Relaxed surfaces of NaTb3Se4 (Pm-3m)

Miller indices refer to the conventional cell with roughly a = 5.8 Å. A slab's termination, or an adsorbate's site, needn't be the most stable one. Unless it was free, the lattice is the bulk crystal's, which may come from another functional.

A (100) slab (3 Na, 12 Se and 9 Tb atoms), relaxed in r2SCAN+rVV10 with the first 8 atoms held:
24
Lattice="5.7519 0 0 0 5.7519 0 0 0 29.7597" pbc="T T F"
Na 0 0 13.442
Se 2.876 0 13.442
Se 0 2.876 13.442
Tb 2.876 2.876 13.442
Se 0 0 16.318
Tb 2.876 0 16.318
Tb 0 2.876 16.318
Se 2.876 2.876 16.318
Na 0 0 7.537
Se 2.876 0 7.638
Se 0 2.876 7.638
Tb 2.876 2.876 7.864
Tb 2.876 0 10.524
Tb 0 2.876 10.524
Se 0 0 10.556
Se 2.876 2.876 10.606
Na 0 0 19.236
Se 2.876 0 19.156
Se 0 2.876 19.156
Tb 2.876 2.876 19.264
Tb 2.876 0 21.876
Tb 0 2.876 21.876
Se 0 0 22.278
Se 2.876 2.876 22.264
